Relaxed structures from a DFT study of these cases, among others:
- the (201) surface of NiSi (Pnma)
- the (110) surface of NiSi (Pnma)
- the (100) surface of NiSi (Pnma)
- the (102) surface of NiSi (Pnma)
- the (101) surface of NiSi (Pnma)
- the (001) surface of NiSi (Pnma)
- the (011) surface of NiSi (Pnma)
- the (111) surface of NiSi (Pnma)

They can include metastable forms and reference structures, such as a clean host or a free molecule. Learned potentials proposed many of the starting structures, and made any amorphous part.

A slab (22 Ni and 22 Si atoms), relaxed in rev-vdW-DF2 with the first 10 atoms held:
44
Lattice="6.1564 0 0 -1.8377 6.2691 0 0 0 28" pbc="T T F"
Ni -0.012 3.933 11.77
Ni 0.84 0.168 12.039
Si 2.894 6.153 12.776
Ni 2.999 1.412 12.99
Si 4.412 3.194 13.125
Si 0.734 2.174 13.201
Ni 2.147 3.955 13.336
Si 0.415 5.484 13.55
Ni 4.306 5.199 14.287
Ni 5.159 1.434 14.556
Si 4.488 3.659 6.201
Ni 3.527 1.722 6.957
Ni 2.505 4.08 7.299
Si 0.299 3.711 7.616
Si 1.79 0.734 7.97
Si 2.455 6.166 7.977
Ni -1.5 5.294 8.087
Ni -0.373 1.577 8.351
Si 4.024 3.075 8.662
Ni 1.728 2.703 9.291
Ni 0.823 5.203 9.43
Si -1.407 4.921 10.303
Ni 4.797 0.142 10.425
Si 2.531 0.915 10.622
Si 0.045 1.924 10.617
Ni 3.938 2.694 10.879
Si 2.21 4.257 11.012
Si 2.937 1.111 15.314
Ni 1.209 2.673 15.447
Si 5.101 3.443 15.709
Si 2.615 4.453 15.704
Ni 0.349 5.226 15.9
Si 0.397 0.447 16.023
Ni 4.324 0.165 16.896
Ni 3.418 2.665 17.035
Si 1.122 2.293 17.664
Ni -0.637 3.791 17.975
Ni 0.49 0.073 18.239
Si 0.853 5.471 18.349
Si 3.357 4.633 18.355
Si 4.848 1.657 18.709
Ni 2.641 1.287 19.026
Ni 1.619 3.646 19.369
Si 0.659 1.709 20.125

A slab (22 Ni and 20 Si atoms), relaxed in rev-vdW-DF2 with the first 10 atoms held:
42
Lattice="6.1564 0 0 -1.8377 6.2691 0 0 0 26" pbc="T T F"
Ni -0.012 3.933 11.033
Ni 0.84 0.168 11.302
Si 2.894 6.153 12.039
Ni 2.999 1.412 12.253
Si 4.412 3.194 12.388
Si 0.734 2.174 12.464
Ni 2.147 3.955 12.599
Si 0.415 5.484 12.813
Ni 4.306 5.199 13.55
Ni 5.159 1.434 13.819
Ni 3.5 1.654 6.253
Ni 2.413 4.025 6.6
Si 0.22 3.679 6.94
Si 1.792 0.749 7.289
Si 2.503 6.123 7.272
Ni -1.475 5.279 7.357
Ni -0.362 1.546 7.639
Si 4.059 3.097 7.814
Ni 1.736 2.712 8.586
Ni 0.832 5.227 8.707
Si -1.414 4.919 9.561
Ni 4.802 0.147 9.717
Si 2.545 0.928 9.904
Si 0.048 1.927 9.888
Ni 3.956 2.71 10.093
Si 2.225 4.262 10.278
Si 2.921 1.106 14.575
Ni 1.191 2.658 14.759
Si 2.601 4.44 14.948
Si 5.098 3.44 14.964
Ni 0.344 5.221 15.135
Si 0.404 0.449 15.291
Ni 4.314 0.141 16.146
Ni 3.41 2.656 16.267
Si 1.087 2.271 17.038
Ni -0.648 3.822 17.213
Ni 0.465 0.089 17.495
Si 3.354 4.619 17.564
Si 0.805 5.514 17.58
Si 4.926 1.689 17.912
Ni 2.734 1.343 18.252
Ni 1.646 3.715 18.599

A slab (20 Ni and 20 Si atoms), relaxed in rev-vdW-DF2 with the first 10 atoms held:
40
Lattice="6.1564 0 0 -1.8377 6.2691 0 0 0 26" pbc="T T F"
Ni -0.012 3.933 10.765
Ni 0.84 0.168 11.033
Si 2.894 6.153 11.77
Ni 2.999 1.412 11.984
Si 4.412 3.194 12.12
Si 0.734 2.174 12.195
Ni 2.147 3.955 12.33
Si 0.415 5.484 12.544
Ni 4.306 5.199 13.281
Ni 5.159 1.434 13.55
Ni 2.336 4.21 6.429
Si 0.152 3.755 6.718
Si 4.243 0.061 7.009
Si 1.847 0.731 7.073
Ni -1.554 5.332 7.105
Ni -0.351 1.604 7.36
Si 3.987 3.035 7.428
Ni 1.76 2.708 8.293
Ni 0.812 5.22 8.502
Si -1.43 4.902 9.282
Ni 4.814 0.161 9.448
Si 0.065 1.936 9.616
Si 2.553 0.941 9.659
Ni 3.967 2.717 9.808
Si 2.241 4.26 10.01
Si 2.905 1.108 14.305
Ni 1.179 2.651 14.506
Si 5.081 3.432 14.699
Si 2.594 4.427 14.656
Ni 0.332 5.207 14.866
Si 0.42 0.465 15.033
Ni 4.334 0.147 15.812
Ni 3.386 2.66 16.022
Si 1.16 2.332 16.887
Ni -0.659 3.764 16.954
Ni 0.545 0.035 17.209
Si 3.3 4.637 17.242
Si 0.904 5.306 17.306
Si 4.995 1.612 17.597
Ni 2.811 1.158 17.886

A slab (24 Ni and 22 Si atoms), relaxed in rev-vdW-DF2 with the first 8 atoms held:
46
Lattice="3.3636 0 0 0 11.7352 0 0 0 28" pbc="T T F"
Ni 0.841 3.239 12.19
Si 0.841 5.452 12.73
Ni 0.841 0.647 12.819
Si 0.841 8.603 13.13
Si 2.523 10.69 13.072
Ni 2.523 6.911 13.382
Si 2.523 2.106 13.471
Ni 2.523 4.319 14.011
Si 2.525 4.095 6.162
Ni 2.523 8.815 6.318
Ni 2.523 6.315 6.746
Ni 0.841 0.559 7.479
Si 0.841 2.819 7.632
Ni 0.841 9.679 7.923
Si 0.841 5.923 8.189
Si 2.523 8.02 8.294
Si 2.523 11.159 8.442
Ni 2.523 4.272 8.519
Ni 2.523 1.685 9.069
Ni 0.841 7.761 9.804
Si 0.841 9.991 10.24
Ni 0.841 5.189 10.375
Si 0.841 1.404 10.637
Si 2.523 3.478 10.613
Ni 2.523 11.437 10.885
Si 2.523 6.628 11.044
Ni 2.523 8.861 11.563
Ni 0.841 10.431 14.639
Si 0.841 0.93 15.157
Ni 0.841 7.856 15.316
Si 0.841 4.08 15.589
Si 2.523 6.154 15.564
Ni 2.523 2.368 15.826
Si 2.523 9.302 15.961
Ni 2.523 11.532 16.397
Ni 0.841 5.873 17.132
Ni 0.841 3.286 17.682
Si 0.841 8.133 17.76
Si 0.841 11.273 17.907
Si 2.522 1.635 18.012
Ni 2.523 9.614 18.278
Si 2.523 4.738 18.57
Ni 2.523 6.998 18.722
Ni 0.841 1.243 19.455
Ni 0.841 10.477 19.884
Si 0.845 3.463 20.04

A slab (22 Ni and 20 Si atoms), relaxed in rev-vdW-DF2 with the first 8 atoms held:
42
Lattice="3.3636 0 0 0 11.7352 0 0 0 26" pbc="T T F"
Ni 0.841 3.239 11.561
Si 0.841 5.452 12.101
Ni 0.841 0.647 12.19
Si 2.523 10.69 12.442
Si 0.841 8.603 12.5
Si 2.523 2.106 12.842
Ni 2.523 6.911 12.753
Ni 2.523 4.319 13.382
Ni 2.523 6.229 6.188
Ni 0.841 0.569 6.896
Si 0.841 2.792 7.207
Si 2.522 8.067 7.433
Ni 0.841 9.693 7.384
Si 0.841 5.877 7.557
Ni 2.523 4.189 7.854
Si 2.523 11.165 7.865
Ni 2.523 1.662 8.476
Ni 0.841 7.751 9.087
Ni 0.841 5.193 9.741
Si 0.841 9.961 9.658
Si 0.841 1.404 10.035
Si 2.523 3.494 9.98
Ni 2.523 11.433 10.27
Si 2.523 6.643 10.368
Ni 2.523 8.85 10.929
Ni 0.841 10.443 14.013
Si 0.841 0.914 14.574
Ni 0.841 7.86 14.673
Si 2.523 6.153 14.907
Si 0.841 4.063 14.963
Ni 2.523 2.365 15.201
Si 2.523 9.332 15.285
Ni 2.523 11.542 15.856
Ni 0.841 5.895 16.467
Ni 0.84 3.369 17.089
Si 0.841 8.128 17.078
Si 2.522 1.68 17.386
Si 0.841 11.226 17.51
Ni 2.523 9.599 17.559
Si 2.522 4.766 17.736
Ni 2.523 6.989 18.046
Ni 0.84 1.328 18.754

A slab (24 Ni and 24 Si atoms), relaxed in rev-vdW-DF2 with the first 10 atoms held:
48
Lattice="3.3636 0 0 0 11.7352 0 0 0 28" pbc="T T F"
Si 2.523 3.486 11.803
Si 0.841 1.399 11.861
Ni 2.523 11.442 12.114
Si 2.523 6.637 12.203
Ni 2.523 8.85 12.743
Ni 0.841 3.239 13.382
Si 0.841 5.452 13.923
Ni 0.841 0.647 14.011
Si 0.841 8.603 14.322
Si 2.523 10.69 14.264
Ni 0.841 5.098 6.265
Si 0.841 7.331 6.572
Ni 0.841 2.452 6.738
Si 2.523 0.767 6.816
Si 0.841 10.497 6.905
Si 2.523 3.934 7.216
Ni 2.522 8.76 7.218
Ni 2.523 6.191 7.83
Ni 0.841 0.552 8.506
Si 0.841 2.757 9.007
Ni 0.841 9.719 9.097
Si 2.523 8.028 9.33
Si 0.841 5.931 9.384
Ni 2.523 4.229 9.63
Si 2.523 11.174 9.73
Ni 2.523 1.651 10.305
Ni 0.841 7.768 10.919
Ni 0.841 5.183 11.543
Si 0.841 9.986 11.463
Ni 2.523 6.906 14.583
Si 2.523 2.103 14.663
Ni 2.523 4.321 15.206
Ni 0.841 10.438 15.821
Si 0.841 0.915 16.395
Ni 0.841 7.86 16.496
Si 2.522 6.158 16.741
Si 0.841 4.061 16.795
Ni 2.523 2.37 17.029
Si 2.523 9.332 17.119
Ni 2.523 11.537 17.62
Ni 0.841 5.897 18.295
Ni 0.84 3.329 18.908
Si 0.841 8.155 18.909
Si 2.522 1.591 19.22
Si 0.841 11.322 19.31
Ni 2.523 9.637 19.388
Si 2.522 4.758 19.553
Ni 2.523 6.99 19.86

A slab (22 Ni and 24 Si atoms), relaxed in rev-vdW-DF2 with the first 10 atoms held:
46
Lattice="3.3636 0 0 0 11.7352 0 0 0 27" pbc="T T F"
Si 0.841 1.399 11.321
Si 2.523 3.486 11.263
Ni 2.523 11.442 11.574
Si 2.523 6.637 11.663
Ni 2.523 8.85 12.203
Ni 0.841 3.239 12.842
Si 0.841 5.452 13.382
Ni 0.841 0.647 13.471
Si 2.523 10.69 13.724
Si 0.841 8.603 13.782
Ni 0.841 2.432 6.191
Si 0.84 7.248 6.189
Si 2.523 0.757 6.279
Si 0.841 10.49 6.377
Si 2.523 3.967 6.623
Ni 2.522 8.734 6.693
Ni 2.522 6.147 7.295
Ni 0.841 0.537 7.975
Si 0.841 2.78 8.415
Ni 0.841 9.7 8.558
Si 2.523 8.011 8.812
Si 0.841 5.923 8.857
Ni 2.523 4.229 9.1
Si 2.523 11.17 9.195
Ni 2.523 1.661 9.748
Ni 0.841 7.768 10.393
Si 0.841 9.984 10.924
Ni 0.841 5.181 11.01
Ni 2.523 6.908 14.035
Si 2.523 2.105 14.121
Ni 2.523 4.321 14.652
Ni 0.841 10.428 15.297
Si 0.841 0.919 15.85
Ni 0.841 7.86 15.945
Si 0.841 4.078 16.233
Si 2.523 6.167 16.188
Ni 2.523 2.389 16.487
Si 2.523 9.309 16.63
Ni 2.523 11.552 17.07
Ni 0.841 5.942 17.75
Ni 0.841 3.355 18.352
Si 0.841 8.122 18.422
Si 2.523 1.599 18.668
Si 0.841 11.332 18.766
Si 2.523 4.841 18.856
Ni 2.523 9.657 18.854

A slab (20 Ni and 22 Si atoms), relaxed in rev-vdW-DF2 with the first 10 atoms held:
42
Lattice="3.3636 0 0 0 11.7352 0 0 0 26" pbc="T T F"
Si 2.523 3.486 10.922
Si 0.841 1.399 10.979
Ni 2.523 11.442 11.232
Si 2.523 6.637 11.321
Ni 2.523 8.85 11.861
Ni 0.841 3.239 12.5
Si 0.841 5.452 13.041
Ni 0.841 0.647 13.13
Si 0.841 8.603 13.44
Si 2.523 10.69 13.382
Si 0.841 10.627 6.097
Si 2.523 1.367 6.326
Si 2.523 3.887 6.407
Ni 2.523 9.162 6.382
Ni 2.523 6.114 6.994
Ni 0.841 0.557 7.679
Si 0.841 2.821 8.018
Ni 0.841 9.732 8.25
Si 2.523 7.996 8.324
Si 0.841 5.922 8.458
Ni 2.523 4.223 8.819
Si 2.523 11.153 8.901
Ni 2.523 1.656 9.394
Ni 0.841 7.765 10.003
Si 0.841 9.961 10.595
Ni 0.841 5.198 10.656
Ni 2.523 6.891 13.705
Si 2.523 2.128 13.766
Ni 2.523 4.324 14.359
Ni 0.841 10.433 14.968
Si 0.841 0.936 15.46
Ni 0.841 7.866 15.543
Si 2.523 6.167 15.904
Si 0.841 4.093 16.037
Ni 2.523 2.357 16.112
Si 2.523 9.268 16.344
Ni 2.523 11.532 16.682
Ni 0.841 5.975 17.368
Ni 0.84 2.926 17.98
Si 0.841 8.202 17.954
Si 0.841 10.722 18.036
Si 2.522 1.462 18.265

A slab (24 Ni and 22 Si atoms), relaxed in rev-vdW-DF2 with the first 8 atoms held:
46
Lattice="3.3636 0 0 0 12.3307 0 0 0 27" pbc="T T F"
Ni 2.523 10.933 11.783
Si 2.523 0.987 11.899
Ni 2.523 5.389 12.069
Si 0.841 3.83 12.42
Si 2.523 8.837 12.675
Ni 0.841 7.278 13.026
Si 0.841 11.68 13.195
Ni 0.841 1.734 13.312
Ni 0.84 4.324 6.156
Si 0.84 8.858 6.253
Ni 0.84 11.155 6.475
Si 2.522 3.111 7.041
Ni 2.521 0.806 7.135
Ni 2.522 7.61 7.404
Si 0.84 6.017 7.624
Si 2.522 11.005 7.952
Si 0.84 1.547 8.422
Ni 0.84 9.429 8.468
Ni 0.842 3.92 8.652
Ni 2.523 5.866 9.419
Si 2.522 8.213 9.577
Ni 2.522 0.308 9.735
Si 0.841 11.092 10.092
Si 2.523 3.759 10.294
Ni 0.841 2.192 10.659
Si 0.841 6.581 10.84
Ni 0.841 8.978 11.007
Ni 2.523 3.69 14.087
Si 2.523 6.087 14.255
Ni 2.523 10.476 14.435
Si 0.841 8.909 14.801
Si 2.523 1.576 15.003
Ni 0.841 0.029 15.359
Si 0.841 4.456 15.517
Ni 0.841 6.803 15.677
Ni 2.523 8.749 16.444
Ni 2.523 3.24 16.626
Si 2.523 11.121 16.671
Si 0.841 1.663 17.142
Si 2.523 6.652 17.473
Ni 0.841 5.059 17.691
Ni 0.841 11.861 17.958
Si 0.841 9.556 18.052
Ni 2.523 1.513 18.619
Si 2.522 3.811 18.841
Ni 2.523 8.345 18.94

A slab (22 Ni and 22 Si atoms), relaxed in rev-vdW-DF2 with the first 8 atoms held:
44
Lattice="3.3636 0 0 0 12.3307 0 0 0 26" pbc="T T F"
Ni 2.523 10.933 11.613
Si 2.523 0.987 11.73
Ni 2.523 5.389 11.899
Si 0.841 3.83 12.25
Si 2.523 8.837 12.505
Ni 0.841 7.278 12.856
Si 0.841 11.68 13.026
Ni 0.841 1.734 13.142
Si 0.841 8.83 6.085
Ni 0.84 11.139 6.297
Ni 2.521 0.772 6.983
Si 2.522 3.066 7.003
Ni 2.522 7.602 7.244
Si 0.84 6.053 7.486
Si 2.522 10.978 7.772
Si 0.84 1.52 8.263
Ni 0.841 9.412 8.301
Ni 0.841 3.957 8.37
Ni 2.522 5.853 9.259
Si 2.522 8.203 9.414
Ni 2.521 0.304 9.57
Si 0.84 11.082 9.918
Si 2.522 3.756 10.117
Ni 0.84 2.195 10.488
Si 0.841 6.578 10.676
Ni 0.841 8.972 10.844
Ni 2.522 3.696 13.912
Si 2.522 6.09 14.079
Ni 2.522 10.473 14.268
Si 0.84 8.912 14.638
Si 2.523 1.586 14.838
Ni 0.842 0.033 15.186
Si 0.841 4.465 15.341
Ni 0.84 6.815 15.496
Ni 2.522 8.712 16.385
Ni 2.522 3.255 16.454
Si 2.524 11.148 16.493
Si 0.841 1.689 16.983
Si 2.523 6.615 17.269
Ni 0.841 5.066 17.511
Si 0.84 9.602 17.752
Ni 0.843 11.895 17.773
Ni 2.523 1.529 18.459
Si 2.522 3.838 18.67

A slab (24 Ni and 24 Si atoms), relaxed in rev-vdW-DF2 with the first 10 atoms held:
48
Lattice="3.3636 0 0 0 12.3307 0 0 0 27" pbc="T T F"
Si 0.841 11.073 11.321
Si 2.523 3.75 11.576
Ni 0.841 2.191 11.927
Si 0.841 6.593 12.096
Ni 0.841 8.978 12.213
Ni 2.523 10.933 13.026
Si 2.523 0.987 13.142
Ni 2.523 5.389 13.312
Si 0.841 3.83 13.663
Si 2.523 8.837 13.918
Ni 2.524 8.041 6.126
Si 2.523 10.346 6.108
Ni 2.522 2.492 6.378
Si 0.841 1.012 6.596
Si 2.521 5.841 6.744
Ni 0.84 4.335 7.246
Si 0.842 8.782 7.374
Ni 0.841 11.221 7.488
Ni 2.523 0.761 8.367
Si 2.522 3.17 8.46
Ni 2.523 7.532 8.647
Si 0.841 5.955 8.88
Si 2.523 10.997 9.213
Ni 0.841 9.441 9.579
Si 0.841 1.517 9.743
Ni 0.841 3.888 9.911
Ni 2.523 5.845 10.669
Si 2.523 8.223 10.789
Ni 2.523 0.302 10.973
Ni 0.841 7.278 14.265
Si 0.841 11.688 14.45
Ni 0.841 1.735 14.57
Ni 2.523 3.693 15.328
Si 2.523 6.064 15.496
Ni 2.522 10.47 15.66
Si 0.841 8.915 16.025
Si 2.523 1.626 16.358
Ni 0.841 0.049 16.591
Si 0.841 4.412 16.779
Ni 0.841 6.821 16.871
Ni 2.522 8.691 17.751
Si 2.522 11.132 17.864
Ni 2.522 3.246 17.993
Si 0.841 1.741 18.495
Si 2.522 6.569 18.642
Ni 0.841 5.09 18.861
Si 0.841 9.567 19.129
Ni 0.84 11.871 19.114

A slab (22 Ni and 22 Si atoms), relaxed in rev-vdW-DF2 with the first 10 atoms held:
44
Lattice="3.3636 0 0 0 12.3307 0 0 0 26" pbc="T T F"
Si 0.841 11.073 11.035
Si 2.523 3.75 11.29
Ni 0.841 2.191 11.641
Si 0.841 6.593 11.81
Ni 0.841 8.978 11.927
Ni 2.523 10.933 12.74
Si 2.523 0.987 12.856
Ni 2.523 5.389 13.026
Si 0.841 3.83 13.377
Si 2.523 8.837 13.632
Ni 2.523 2.483 6.087
Si 0.841 1.007 6.371
Si 2.522 5.902 6.662
Ni 0.84 4.404 6.969
Si 0.841 8.928 7.097
Ni 0.841 11.231 7.35
Ni 2.523 0.768 8.084
Si 2.523 3.178 8.161
Ni 2.523 7.622 8.265
Si 0.841 6.032 8.655
Si 2.523 10.979 8.894
Ni 0.841 9.416 9.331
Si 0.841 1.534 9.456
Ni 0.841 3.921 9.608
Ni 2.523 5.857 10.389
Si 2.523 8.215 10.503
Ni 2.523 0.289 10.685
Ni 0.841 7.291 13.982
Si 0.841 11.696 14.163
Ni 0.842 1.723 14.277
Ni 2.523 3.659 15.058
Si 2.523 6.045 15.21
Ni 2.523 10.495 15.335
Si 0.84 8.931 15.773
Si 2.524 1.548 16.011
Ni 0.844 12.288 16.402
Si 0.841 4.402 16.504
Ni 0.841 6.811 16.583
Ni 2.521 8.679 17.316
Si 2.529 10.982 17.569
Ni 2.523 3.175 17.696
Si 0.841 1.678 18.006
Si 2.522 6.572 18.295
Ni 0.84 5.095 18.579

A slab (24 Ni and 26 Si atoms), relaxed in rev-vdW-DF2 with the first 8 atoms held:
50
Lattice="3.3636 0 0 0 12.3307 0 0 0 28" pbc="T T F"
Ni 2.523 5.846 12.389
Si 2.523 8.23 12.505
Ni 2.523 0.302 12.675
Si 0.841 11.073 13.026
Si 2.523 3.75 13.281
Ni 0.841 2.191 13.632
Si 0.841 6.593 13.801
Ni 0.841 8.978 13.918
Si 2.523 0.796 6.345
Si 0.841 8.846 6.351
Si 0.841 3.942 6.739
Ni 0.841 11.553 6.669
Ni 0.841 6.269 6.998
Ni 2.523 8.054 7.744
Si 2.523 10.385 7.747
Ni 2.523 2.547 7.9
Si 0.841 0.96 8.301
Si 2.523 5.902 8.508
Ni 0.841 4.323 8.986
Si 0.841 8.76 9.142
Ni 0.841 11.164 9.255
Ni 2.523 0.776 10.03
Si 2.523 3.13 10.149
Ni 2.523 7.528 10.337
Si 0.841 5.975 10.671
Si 2.523 11.006 10.926
Ni 0.841 9.441 11.296
Si 0.841 1.504 11.452
Ni 0.841 3.887 11.586
Ni 2.523 10.937 14.721
Si 2.523 0.989 14.854
Ni 2.523 5.383 15.01
Si 0.841 3.817 15.38
Si 2.523 8.848 15.636
Ni 0.841 7.295 15.969
Si 0.841 11.694 16.157
Ni 0.841 1.717 16.277
Ni 2.523 3.659 17.052
Si 2.523 6.064 17.165
Ni 2.523 10.501 17.32
Si 0.841 8.921 17.799
Si 2.523 1.533 18.005
Ni 0.841 12.276 18.406
Si 0.841 4.439 18.559
Ni 0.841 6.77 18.563
Ni 2.523 8.554 19.309
Ni 2.523 3.271 19.638
Si 2.523 10.882 19.568
Si 0.841 1.697 19.961
Si 2.523 5.978 19.955

A slab (24 Ni and 24 Si atoms), relaxed in rev-vdW-DF2 with the first 8 atoms held:
48
Lattice="3.3636 0 0 0 12.3307 0 0 0 27" pbc="T T F"
Ni 2.523 5.846 12.134
Si 2.523 8.23 12.25
Ni 2.523 0.302 12.42
Si 0.841 11.073 12.771
Si 2.523 3.75 13.026
Ni 0.841 2.191 13.377
Si 0.841 6.593 13.546
Ni 0.841 8.978 13.663
Si 2.523 0.921 6.123
Ni 0.841 11.769 6.442
Si 0.841 3.851 6.54
Ni 0.841 6.107 6.81
Si 2.523 10.357 7.411
Ni 2.523 8.052 7.477
Ni 2.523 2.573 7.723
Si 0.841 1.005 8.125
Si 2.523 5.921 8.288
Ni 0.841 4.318 8.785
Si 0.841 8.774 8.765
Ni 0.841 11.178 8.945
Ni 2.523 0.785 9.805
Si 2.523 3.148 9.947
Ni 2.523 7.541 10.096
Si 0.841 6.002 10.421
Si 2.523 10.992 10.635
Ni 0.841 9.432 10.993
Si 0.841 1.508 11.213
Ni 0.841 3.904 11.354
Ni 2.523 10.92 14.442
Si 2.523 0.985 14.583
Ni 2.523 5.391 14.803
Si 0.841 3.831 15.161
Si 2.523 8.822 15.376
Ni 0.841 7.282 15.701
Si 0.841 11.676 15.849
Ni 0.841 1.708 15.991
Ni 2.523 3.645 16.852
Si 2.523 6.049 17.031
Ni 2.523 10.505 17.011
Si 0.841 8.902 17.509
Si 2.523 1.487 17.671
Ni 0.841 12.25 18.073
Ni 0.841 6.771 18.32
Si 0.841 4.466 18.386
Ni 2.523 8.716 18.986
Si 2.523 10.972 19.257
Ni 2.523 3.054 19.354
Si 0.841 1.571 19.674
